Relaxed structures from a DFT study of Si on Ga's site at the perfect basal screw dislocation in GaN (P63mc)

They can include metastable forms and reference structures, such as a clean host or a free molecule. Learned potentials proposed many of the starting structures, and made any amorphous part.

The defect in the dipole's cell (Ga287N288Si, charge -1), relaxed in r2SCAN:
576
Lattice="16.6421 -15.5336 1.5917 16.5744 15.5336 -1.592 0 0 12.7345" pbc="T T T"
N 23.268 7.441 -0.686
Ga 10.366 8.082 -0.626
N 12.209 7.45 -0.474
Ga 21.432 8.085 -0.518
N 21.433 10.035 -0.498
Ga 12.211 10.669 -0.488
N 21.43 4.874 -0.401
Ga 12.22 5.5 -0.415
N 17.741 7.458 -0.407
Ga 15.898 8.093 -0.399
N 15.902 10.041 -0.403
Ga 17.74 10.679 -0.398
Ga 21.422 2.931 -0.26
N 15.908 4.865 -0.313
Ga 17.737 5.512 -0.317
N 17.735 12.629 -0.324
Ga 15.896 13.267 -0.299
N 12.209 2.263 -0.182
N 17.75 2.279 -0.151
Ga 15.902 2.916 -0.15
N 15.935 -0.314 0.135
Ga 17.761 0.331 0.115
N 21.446 -0.31 0.2
Ga 12.24 0.318 0.18
N 3.86 2.275 0.207
Ga 29.737 2.913 0.185
N 17.77 -2.897 0.323
Ga 15.93 -2.266 0.299
Ga 23.262 0.345 0.306
N 25.998 2.248 0.342
N 12.246 -2.918 0.389
Ga 21.463 -2.271 0.42
N 10.431 -0.325 0.375
Ga 10.412 -2.268 0.531
N 23.297 -2.893 0.633
Ga 7.611 2.902 0.562
N 7.615 4.854 0.613
Ga 26.054 5.493 0.626
N 10.403 -5.499 0.651
Ga 23.309 -4.851 0.658
N 27.014 -5.499 0.939
Ga 6.7 -4.852 0.935
Ga 24.204 8.088 0.884
N 6.69 -2.898 0.962
Ga 24.225 2.903 1.035
N 24.221 4.853 0.981
Ga 9.445 5.489 0.966
N 9.433 7.443 0.952
Ga 27.022 -2.27 1.059
N 20.501 7.459 1.091
Ga 13.136 8.086 1.125
N 13.14 10.035 1.109
Ga 20.505 10.679 1.112
N 28.855 -2.918 1.202
Ga 4.855 -2.27 1.174
N 27.037 -0.325 1.21
N 9.396 2.248 1.246
N 13.151 4.859 1.2
Ga 20.5 5.514 1.194
N 14.979 7.453 1.193
Ga 18.662 8.097 1.179
N 18.664 10.045 1.186
Ga 14.977 10.676 1.191
Ga 6.645 0.351 1.315
N 18.664 4.874 1.277
Ga 14.983 5.503 1.267
N 14.976 12.625 1.277
Ga 18.659 13.268 1.276
N 4.837 -0.32 1.39
Ga 28.849 0.317 1.408
N 20.472 2.277 1.363
Ga 13.142 2.912 1.398
Ga 18.649 2.927 1.433
N 32.535 -0.317 1.453
Ga 1.148 0.329 1.479
N 14.982 2.272 1.459
N 14.997 -13.262 1.718
N 18.687 -0.313 1.73
Ga 15.002 0.322 1.71
Ga 20.511 0.338 1.747
Ga 18.68 -12.611 1.75
N 13.18 -0.322 1.786
N 28.814 2.262 1.77
Ga 4.795 2.926 1.839
N 18.698 -10.66 1.91
Ga 15.015 -10.03 1.917
N 15.01 -2.907 1.906
Ga 18.693 -2.266 1.909
Ga 26.99 2.908 1.932
N 13.179 -10.674 1.981
Ga 20.536 -10.021 1.999
N 15.008 -8.079 1.991
Ga 18.696 -7.438 2.008
N 18.698 -5.486 1.998
Ga 15.009 -4.857 1.992
N 20.53 -2.899 2.012
Ga 13.17 -2.271 1.954
N 24.293 -0.316 2.03
Ga 9.445 0.319 1.959
N 6.59 2.242 2.024
N 20.534 -8.071 2.096
Ga 13.168 -7.446 2.058
N 13.172 -5.497 2.073
Ga 20.539 -4.854 2.073
N 9.464 -8.089 2.232
N 9.464 -2.907 2.164
Ga 24.25 -2.261 2.236
N 26.998 4.852 2.175
Ga 6.665 5.489 2.194
Ga 24.237 -7.45 2.303
N 24.243 -5.494 2.271
Ga 9.472 -4.856 2.256
N 7.633 -5.494 2.506
Ga 26.082 -4.859 2.519
Ga 7.64 -2.256 2.543
N 23.268 7.444 2.496
N 26.073 -2.909 2.609
N 10.392 4.851 2.598
Ga 23.274 5.492 2.582
Ga 10.367 8.081 2.558
N 12.21 7.449 2.71
Ga 21.433 8.093 2.668
N 21.435 10.043 2.688
Ga 12.212 10.668 2.696
N 3.922 -2.904 2.765
Ga 29.78 -2.272 2.82
N 7.688 -0.314 2.754
Ga 26.057 0.318 2.809
N 23.194 2.236 2.752
Ga 10.382 2.906 2.834
N 21.43 4.874 2.781
Ga 12.222 5.499 2.768
N 17.74 7.459 2.778
Ga 15.898 8.093 2.786
N 15.901 10.041 2.782
Ga 17.739 10.682 2.787
Ga 21.406 2.924 2.934
N 15.908 4.865 2.872
Ga 17.74 5.511 2.863
N 17.735 12.631 2.861
Ga 15.896 13.267 2.885
N 2.076 -0.316 3.046
N 29.784 -0.323 2.985
Ga 3.902 0.34 3.03
N 12.214 2.263 3.001
N 17.733 2.276 3.049
Ga 15.898 2.916 3.04
Ga 31.609 0.322 3.063
N 17.756 -13.258 3.319
Ga 15.924 -12.618 3.326
N 15.931 -0.317 3.32
Ga 17.757 0.327 3.296
N 21.445 -0.316 3.389
Ga 12.242 0.318 3.363
N 3.859 2.275 3.39
Ga 29.747 2.913 3.371
N 15.938 -10.668 3.495
Ga 17.774 -10.024 3.508
N 17.769 -2.902 3.508
Ga 15.929 -2.268 3.483
Ga 23.257 0.347 3.477
N 26.005 2.248 3.522
N 21.464 -10.656 3.592
Ga 12.256 -10.032 3.598
N 17.772 -8.073 3.593
Ga 15.931 -7.442 3.582
N 15.934 -5.491 3.586
Ga 17.772 -4.854 3.582
N 12.247 -2.917 3.572
Ga 21.464 -2.271 3.603
N 10.432 -0.324 3.559
N 12.241 -8.082 3.657
Ga 21.466 -7.442 3.702
N 21.469 -5.488 3.682
Ga 12.244 -4.864 3.67
Ga 10.413 -2.267 3.714
Ga 7.612 2.902 3.745
Ga 10.401 -7.448 3.808
N 10.404 -5.498 3.834
Ga 23.31 -4.85 3.841
N 23.298 -2.894 3.817
N 7.615 4.854 3.796
Ga 26.057 5.494 3.806
N 23.303 -8.089 3.873
N 27.014 -5.5 4.124
Ga 6.701 -4.847 4.121
N 6.69 -2.894 4.146
Ga 9.445 5.489 4.149
N 9.432 7.444 4.136
Ga 24.205 8.089 4.064
Ga 27.022 -2.271 4.241
Ga 24.231 2.905 4.193
N 24.223 4.854 4.162
N 20.501 7.458 4.277
Ga 13.136 8.086 4.309
N 13.139 10.035 4.294
Ga 20.505 10.679 4.298
N 28.855 -2.919 4.386
Ga 4.854 -2.27 4.358
N 27.038 -0.326 4.393
N 9.397 2.248 4.428
N 13.152 4.859 4.385
Ga 20.501 5.513 4.372
N 14.979 7.452 4.378
Ga 18.662 8.097 4.362
N 18.664 10.044 4.37
Ga 14.976 10.676 4.375
Ga 6.645 0.351 4.499
N 18.667 4.872 4.462
Ga 14.984 5.503 4.451
N 14.975 12.625 4.462
Ga 18.659 13.268 4.461
N 4.837 -0.32 4.573
N 32.535 -0.318 4.638
Ga 28.85 0.316 4.591
N 20.472 2.276 4.593
Ga 13.142 2.912 4.585
Ga 18.65 2.924 4.621
Ga 1.148 0.329 4.663
N 14.982 2.271 4.65
N 15.004 -13.263 4.904
Ga 18.679 -12.612 4.934
N 18.686 -0.316 4.914
Ga 15.002 0.321 4.895
Ga 20.509 0.335 4.933
N 13.179 -0.322 4.971
N 28.816 2.262 4.954
Ga 4.796 2.926 5.022
N 18.698 -10.66 5.094
Ga 15.017 -10.03 5.101
N 15.01 -2.907 5.09
Ga 13.17 -2.271 5.138
Ga 18.692 -2.268 5.091
Ga 9.445 0.319 5.142
Ga 26.995 2.91 5.111
N 13.182 -10.673 5.165
Ga 20.535 -10.021 5.182
N 15.01 -8.079 5.175
Ga 13.169 -7.446 5.242
Ga 18.696 -7.438 5.192
N 18.698 -5.485 5.183
Ga 15.009 -4.858 5.176
N 20.532 -2.897 5.198
N 24.29 -0.313 5.218
N 6.59 2.242 5.208
N 20.534 -8.071 5.279
N 13.172 -5.497 5.257
Ga 20.54 -4.853 5.257
N 9.464 -2.907 5.348
N 9.465 -8.089 5.415
Ga 9.473 -4.855 5.44
Ga 24.25 -2.259 5.418
N 27 4.853 5.357
Ga 6.665 5.488 5.377
Ga 24.237 -7.448 5.487
N 24.242 -5.491 5.456
N 7.634 -5.493 5.691
Ga 26.082 -4.858 5.702
Ga 7.64 -2.256 5.728
N 23.268 7.443 5.679
Ga 10.366 8.083 5.741
N 26.072 -2.908 5.792
N 10.391 4.851 5.782
Ga 23.277 5.497 5.758
N 7.687 -0.314 5.938
N 23.196 2.233 5.943
N 12.208 7.45 5.893
Ga 21.432 8.086 5.855
N 21.433 10.037 5.875
Ga 12.21 10.669 5.88
N 3.922 -2.904 5.95
Ga 29.778 -2.272 6.004
Ga 26.055 0.317 5.988
Ga 10.379 2.906 6.017
N 21.434 4.875 5.97
Ga 12.22 5.5 5.951
Ga 17.742 5.51 6.045
N 17.742 7.456 5.963
Ga 15.899 8.093 5.97
N 15.902 10.041 5.966
Ga 17.74 10.68 5.971
N 17.735 12.629 6.045
Ga 21.423 2.934 6.126
N 15.912 4.863 6.058
Ga 15.896 13.267 6.069
N 2.076 -0.316 6.23
N 29.78 -0.323 6.171
Ga 3.902 0.34 6.214
Ga 31.606 0.322 6.248
N 12.209 2.262 6.184
N 17.752 2.274 6.249
Ga 15.903 2.914 6.228
N 17.757 -13.259 6.504
Ga 15.926 -12.618 6.512
N 15.932 -0.316 6.505
Ga 12.24 0.317 6.547
Ga 17.759 0.324 6.48
N 21.438 -0.302 6.584
N 3.86 2.275 6.574
Ga 29.742 2.912 6.559
N 15.939 -10.668 6.68
Ga 17.775 -10.025 6.692
N 17.77 -2.899 6.693
Ga 15.929 -2.268 6.667
N 10.431 -0.325 6.743
Ga 23.257 0.348 6.664
N 26.008 2.25 6.703
N 21.464 -10.656 6.775
Ga 12.258 -10.032 6.781
N 12.242 -8.082 6.841
N 17.772 -8.074 6.776
Ga 15.932 -7.441 6.767
N 15.934 -5.49 6.769
Ga 17.772 -4.853 6.766
N 12.247 -2.917 6.756
Ga 21.461 -2.267 6.789
Ga 21.467 -7.442 6.885
N 21.471 -5.487 6.865
Ga 12.244 -4.864 6.854
Ga 10.412 -2.268 6.899
Ga 7.611 2.902 6.928
Ga 10.401 -7.448 6.992
N 10.404 -5.498 7.019
Ga 23.31 -4.845 7.026
N 23.298 -2.884 7.003
N 7.614 4.854 6.979
Ga 26.066 5.498 6.99
N 23.303 -8.09 7.056
N 27.013 -5.497 7.308
Ga 6.7 -4.852 7.306
N 6.69 -2.898 7.331
Ga 24.251 2.931 7.338
N 24.224 4.86 7.344
Ga 9.444 5.489 7.332
N 9.432 7.443 7.319
Ga 24.2 8.077 7.252
Ga 27.019 -2.268 7.425
Ga 4.855 -2.27 7.542
N 20.505 7.434 7.47
Ga 13.135 8.088 7.492
Ga 18.664 8.09 7.547
N 13.139 10.036 7.477
Ga 20.505 10.68 7.48
N 28.852 -2.917 7.57
N 27.026 -0.323 7.579
N 9.396 2.248 7.612
N 13.15 4.859 7.567
N 18.669 4.867 7.649
Ga 14.981 5.504 7.633
Ga 20.5 5.491 7.558
N 14.977 7.453 7.561
N 18.667 10.038 7.553
Ga 14.976 10.677 7.559
N 14.974 12.625 7.645
Ga 18.659 13.268 7.644
Ga 6.645 0.351 7.682
N 4.837 -0.321 7.757
N 32.535 -0.318 7.821
Ga 1.148 0.329 7.847
Ga 28.841 0.316 7.777
N 14.974 2.27 7.829
Ga 13.136 2.912 7.766
Ga 18.645 2.926 7.823
N 20.531 2.319 7.888
N 15 -13.263 8.09
Ga 18.68 -12.612 8.118
N 18.692 -0.306 8.1
Ga 14.999 0.321 8.078
Ga 20.519 0.319 8.142
N 28.805 2.262 8.141
N 13.178 -0.323 8.154
Ga 4.796 2.926 8.206
N 18.698 -10.66 8.278
Ga 15.017 -10.03 8.286
N 15.009 -2.907 8.274
Ga 13.169 -2.272 8.322
Ga 18.693 -2.266 8.276
Ga 9.445 0.319 8.326
Ga 26.981 2.909 8.304
N 13.181 -10.674 8.351
Ga 20.536 -10.021 8.366
N 15.009 -8.079 8.359
Ga 13.169 -7.446 8.426
Ga 18.695 -7.438 8.375
N 13.172 -5.497 8.441
N 18.697 -5.486 8.367
Ga 15.009 -4.858 8.36
Ga 20.538 -4.858 8.439
N 20.529 -2.903 8.379
N 24.268 -0.279 8.414
N 6.59 2.242 8.392
N 20.534 -8.07 8.462
N 9.462 -2.91 8.532
N 26.996 4.851 8.544
N 9.465 -8.089 8.599
N 24.243 -5.492 8.637
Ga 9.471 -4.859 8.624
Ga 24.243 -2.243 8.606
Ga 6.665 5.489 8.561
Ga 24.237 -7.449 8.669
N 7.632 -5.503 8.877
Ga 26.079 -4.853 8.885
Ga 7.64 -2.256 8.911
N 23.254 7.409 8.866
Ga 10.366 8.084 8.924
N 26.064 -2.899 8.976
N 10.391 4.851 8.965
Ga 23.277 5.458 8.953
Ga 21.433 8.092 9.036
N 3.922 -2.904 9.133
N 7.687 -0.314 9.121
Ga 12.22 5.5 9.135
N 12.208 7.451 9.077
N 17.738 7.457 9.144
N 15.902 10.041 9.149
N 21.435 10.037 9.055
Ga 12.21 10.67 9.063
Ga 29.778 -2.271 9.187
Ga 26.042 0.324 9.178
N 23.025 2.282 9.199
Ga 10.378 2.906 9.201
N 21.422 4.706 9.163
N 15.906 4.864 9.239
Ga 17.734 5.514 9.23
Ga 15.896 8.094 9.153
Ga 17.741 10.678 9.154
N 17.736 12.627 9.228
Si 21.396 2.913 9.296
Ga 15.896 13.266 9.252
N 2.076 -0.316 9.413
N 29.78 -0.322 9.352
Ga 3.902 0.34 9.398
Ga 31.606 0.322 9.43
N 12.209 2.263 9.368
N 17.723 2.274 9.418
Ga 15.886 2.916 9.408
N 17.756 -13.259 9.687
Ga 15.925 -12.618 9.696
N 15.93 -0.317 9.688
Ga 12.239 0.317 9.731
Ga 17.752 0.327 9.664
Ga 29.74 2.913 9.741
N 21.44 -0.343 9.765
N 3.86 2.275 9.758
N 15.939 -10.668 9.864
Ga 17.775 -10.025 9.876
N 12.246 -2.918 9.94
N 17.771 -2.895 9.878
Ga 15.928 -2.268 9.851
N 10.431 -0.326 9.926
Ga 23.234 0.341 9.877
N 25.946 2.254 9.879
N 21.464 -10.656 9.959
Ga 12.256 -10.033 9.967
N 12.24 -8.083 10.025
N 17.772 -8.074 9.96
Ga 15.932 -7.441 9.95
N 15.935 -5.489 9.953
N 21.469 -5.487 10.049
Ga 12.244 -4.864 10.038
Ga 17.773 -4.851 9.95
Ga 21.461 -2.293 9.975
Ga 21.466 -7.443 10.069
Ga 10.411 -2.269 10.082
Ga 7.611 2.902 10.112
N 23.303 -8.089 10.24
Ga 10.401 -7.449 10.177
N 10.404 -5.499 10.202
Ga 23.311 -4.852 10.208
N 23.299 -2.895 10.184
N 7.615 4.854 10.163
Ga 26.052 5.491 10.175
Ga 24.198 8.077 10.432
N 27.012 -5.497 10.489
Ga 6.701 -4.848 10.488
N 6.689 -2.897 10.514
N 24.216 4.849 10.534
Ga 9.445 5.489 10.516
N 9.433 7.443 10.502
Ga 27.018 -2.264 10.608
Ga 24.187 2.903 10.599
N 20.508 7.429 10.632
Ga 4.855 -2.269 10.725
N 14.977 7.454 10.744
Ga 13.134 8.088 10.676
Ga 18.665 8.088 10.728
N 13.139 10.036 10.659
N 18.668 10.037 10.736
Ga 14.976 10.677 10.742
Ga 20.505 10.68 10.664
N 28.851 -2.916 10.752
N 27.03 -0.317 10.759
N 9.396 2.248 10.796
N 20.541 2.34 10.799
N 13.15 4.86 10.751
N 18.66 4.873 10.827
Ga 14.98 5.505 10.818
Ga 20.495 5.488 10.752
N 14.974 12.625 10.828
Ga 18.659 13.268 10.827
N 4.837 -0.32 10.941
Ga 6.645 0.351 10.866
N 32.535 -0.318 11.004
Ga 1.148 0.329 11.03
Ga 28.844 0.319 10.958
N 14.973 2.271 11.014
Ga 13.135 2.912 10.951
Ga 18.651 2.933 10.965
N 14.999 -13.263 11.272
Ga 18.68 -12.611 11.301
N 13.178 -0.322 11.338
N 18.699 -0.295 11.28
Ga 14.999 0.322 11.262
Ga 20.523 0.336 11.291
N 28.796 2.265 11.316
Ga 4.796 2.926 11.39
N 13.181 -10.674 11.534
N 18.698 -10.66 11.462
Ga 15.016 -10.03 11.469
Ga 20.536 -10.021 11.549
N 15.009 -8.079 11.542
Ga 15.009 -4.857 11.544
N 15.009 -2.907 11.458
Ga 13.169 -2.271 11.505
Ga 18.696 -2.261 11.461
Ga 9.445 0.319 11.509
Ga 26.966 2.909 11.481
N 20.534 -8.071 11.646
Ga 13.169 -7.446 11.61
Ga 18.695 -7.439 11.559
N 13.172 -5.498 11.624
N 18.697 -5.487 11.55
Ga 20.538 -4.859 11.626
N 20.528 -2.904 11.568
N 24.285 -0.313 11.583
N 6.59 2.242 11.575
N 9.462 -2.909 11.716
N 26.992 4.851 11.725
Ga 6.665 5.488 11.745
N 9.461 -8.092 11.781
N 24.243 -5.493 11.822
Ga 9.47 -4.859 11.807
Ga 24.248 -2.26 11.788
Ga 24.237 -7.45 11.854
N 7.631 -5.503 12.054
Ga 26.082 -4.857 12.069
Ga 7.64 -2.256 12.095
N 10.391 4.851 12.149
Ga 23.276 5.494 12.14
N 26.071 -2.905 12.16
N 3.922 -2.904 12.316
N 7.687 -0.314 12.305
N 23.199 2.236 12.312
Ga 29.778 -2.271 12.37
Ga 26.055 0.321 12.364
Ga 10.379 2.906 12.386
N 29.781 -0.321 12.534
N 2.077 -0.316 12.596
Ga 3.902 0.34 12.581
Ga 31.607 0.323 12.613
N 17.756 -13.258 12.871
Ga 15.925 -12.618 12.878
N 15.938 -10.668 13.047
N 21.464 -10.656 13.143
Ga 12.252 -10.034 13.149
Ga 17.774 -10.025 13.059
N 17.772 -8.074 13.144
Ga 15.932 -7.441 13.134
N 15.935 -5.49 13.137
Ga 17.773 -4.852 13.133
N 12.239 -8.083 13.208
N 21.47 -5.49 13.233
Ga 12.243 -4.864 13.221
Ga 21.467 -7.444 13.253
N 23.303 -8.09 13.424
Ga 10.398 -7.45 13.36
